Relaxed point defects in TiO2 (C2/m)

Each is one defect in a periodic cell, named by the atoms that it adds and removes. Nearby atoms may have rearranged, and its site needn't be the most stable one. Unless it was free, the lattice is the bulk crystal's, which may come from another functional.

Ti in place of one O atom (O63Ti33, charge +5, atomic moments summing to 0.9 μB), loosely relaxed in r2SCAN:
96
Lattice="1.9162 7.4665 -6.2751 1.9162 -7.4665 -6.2751 -10.2707 0 -6.2688" pbc="T T T"
Ti -4.845 -0.004 -17.021
O -6.54 -0.002 -16.486
O -4.464 -0.003 -14.82
Ti -6.591 -3.715 -14.36
O -6.075 -1.855 -14.391
O -6.074 1.85 -14.392
Ti -6.591 3.71 -14.361
Ti -4.089 -1.845 -14.291
Ti -6.623 -0.002 -14.329
O -0.019 -0.002 -14.281
Ti -4.09 1.84 -14.29
O -3.834 -1.773 -12.553
O 2.18 -0.001 -12.567
O -3.834 1.768 -12.552
O -6.774 -3.682 -12.506
O -0.767 -1.851 -12.499
O -6.757 -0.002 -12.495
O -0.768 1.846 -12.498
O -6.773 3.673 -12.506
Ti -6.574 -3.719 -10.771
O -4.454 -3.695 -10.822
Ti -6.574 3.713 -10.772
O -4.454 3.688 -10.822
Ti -4.073 -5.414 -10.68
Ti -0.481 -1.865 -10.741
O 1.512 -1.878 -10.698
Ti -4.046 -1.792 -10.71
Ti -6.592 -0.003 -10.737
O -4.559 -0.003 -10.655
Ti 1.924 -0.002 -10.749
Ti -4.046 1.785 -10.709
Ti -0.481 1.862 -10.739
O 1.512 1.873 -10.698
Ti -4.071 5.407 -10.679
O -6.007 -5.698 -10.492
O -6.006 5.69 -10.492
O -0.137 -3.747 -10.411
O -0.136 3.744 -10.412
O -6.152 -1.891 -10.319
O -0.087 -0.002 -10.349
O -6.152 1.885 -10.314
O -8.348 -3.786 -10.198
O -8.38 -0.003 -10.176
O -8.348 3.783 -10.198
O -2.291 -1.851 -10.148
O -2.291 1.849 -10.148
O -4.164 -5.604 -8.695
O -4.165 5.599 -8.696
O 1.892 -3.758 -8.624
O -4.212 -1.869 -8.567
O 1.885 -0.003 -8.594
O -4.211 1.863 -8.566
O 1.893 3.753 -8.624
O -0.38 -5.592 -8.523
O -6.408 -0.003 -8.483
O -0.379 5.587 -8.522
O -6.361 -3.744 -8.396
O -0.319 -1.884 -8.434
O -0.319 1.88 -8.436
O -6.362 3.738 -8.395
O -1.923 -0.002 -8.159
O -8.001 -1.885 -8.051
Ti -2.411 -1.859 -8.083
Ti -8.525 -0.002 -8.063
Ti -6.035 1.846 -8.052
O -8.002 1.879 -8.051
Ti -2.409 1.856 -8.083
Ti -2.408 -5.631 -8.004
O -1.972 -3.721 -8.017
Ti 0.077 -3.725 -8.021
Ti -6.035 -1.849 -8.048
Ti 0.078 -0.002 -8.034
O -1.971 3.717 -8.017
Ti 0.078 3.721 -8.02
Ti -2.407 5.628 -8.007
O 0.321 -3.775 -6.282
O 0.293 0 -6.278
O 0.321 3.771 -6.281
O -2.83 -1.48 -6.191
O -5.675 -1.393 -6.212
O -8.703 -0.004 -6.231
O -5.674 1.388 -6.213
O -2.829 1.477 -6.191
Ti -4.22 0.002 -5.672
O -0.373 -1.887 -4.479
Ti 0.116 -0.004 -4.457
O -0.373 1.883 -4.478
Ti 0.12 -3.768 -4.446
Ti -2.302 -1.878 -4.424
Ti -2.3 1.875 -4.423
Ti 0.121 3.765 -4.445
O -4.219 -1.438 -4.083
O -4.22 1.431 -4.087
O -1.92 -0.002 -4.025
O -0.022 -0.002 -2.309
Ti -1.844 -0.003 -1.783

Ti in place of one O atom (O63Ti33, charge -1, atomic moments summing to 0.9 μB), loosely relaxed in r2SCAN:
96
Lattice="1.9162 7.4665 -6.2751 1.9162 -7.4665 -6.2751 -10.2707 0 -6.2688" pbc="T T T"
Ti -4.645 0 -16.986
O -6.431 0.001 -16.537
Ti -2.059 -0.001 -14.969
Ti -6.532 -3.723 -14.365
O -6.141 -1.825 -14.422
Ti -4.179 -1.785 -14.366
O -0.155 -0.001 -14.424
O -6.141 1.825 -14.423
Ti -4.181 1.785 -14.368
Ti -6.532 3.722 -14.365
Ti -6.637 0 -14.333
O -3.931 -1.7 -12.582
O 2.112 0 -12.575
O -3.934 1.702 -12.582
O -6.692 -3.725 -12.517
O -0.628 -1.905 -12.518
O -6.781 0 -12.489
O -0.627 1.903 -12.518
O -6.692 3.725 -12.517
Ti -4.032 -5.463 -10.808
Ti -0.442 -1.861 -10.753
Ti -4.058 -1.811 -10.763
Ti -4.058 1.813 -10.764
Ti -0.442 1.861 -10.752
Ti -4.031 5.464 -10.807
Ti -6.547 -3.73 -10.745
O -4.496 -3.676 -10.703
O 1.587 -1.869 -10.693
Ti -6.582 0.001 -10.732
Ti 2.024 -0.001 -10.704
O 1.587 1.868 -10.692
Ti -6.547 3.732 -10.745
O -4.496 3.677 -10.702
O -4.56 0.001 -10.598
O -0.048 -3.727 -10.366
O -6.176 -1.865 -10.358
O -0.086 0 -10.42
O -6.177 1.866 -10.359
O -0.048 3.726 -10.366
O -6.096 -5.613 -10.341
O -6.097 5.614 -10.341
O -2.259 -5.558 -10.227
O -8.357 -3.765 -10.238
O -2.274 -1.832 -10.247
O -8.397 0 -10.203
O -2.274 1.832 -10.247
O -8.356 3.765 -10.238
O -2.258 5.558 -10.227
O 1.932 -3.708 -8.598
O -4.209 -1.855 -8.589
O 1.856 -0.001 -8.649
O -4.209 1.855 -8.589
O 1.932 3.708 -8.597
O -0.272 -5.561 -8.456
O -4.17 -5.522 -8.542
O -6.405 -3.734 -8.468
O -0.28 -1.837 -8.488
O -6.436 0 -8.457
O -0.28 1.836 -8.489
O -6.406 3.733 -8.469
O -4.17 5.519 -8.544
O -0.272 5.56 -8.457
O -1.899 -3.637 -8.161
O -8.068 -1.87 -8.153
O -1.933 0 -8.156
O -8.069 1.87 -8.152
O -1.899 3.636 -8.16
Ti -2.265 -5.489 -8.062
Ti 0.125 -3.689 -8.063
Ti -6.041 -1.872 -8.116
Ti -2.428 -1.838 -8.105
Ti -8.522 0 -8.06
Ti -2.428 1.837 -8.106
Ti -6.042 1.872 -8.116
Ti 0.124 3.687 -8.063
Ti -2.265 5.488 -8.063
Ti 0.074 -0.001 -8.041
O 0.289 -3.699 -6.293
O -5.838 -1.849 -6.326
O -2.561 -1.842 -6.252
O 0.262 0.001 -6.273
O -5.838 1.849 -6.325
O -2.562 1.84 -6.252
O 0.289 3.698 -6.294
O -8.562 0 -6.226
Ti -2.35 -1.873 -4.492
Ti -2.351 1.873 -4.493
Ti 0.113 -3.741 -4.448
O -0.342 -1.867 -4.388
Ti 0.094 0 -4.425
O -0.342 1.866 -4.387
Ti 0.113 3.74 -4.448
O -6.281 0.001 -4.245
O -2.01 0 -4.06
O -0.052 -0.001 -2.271
Ti -1.884 -0.001 -1.778
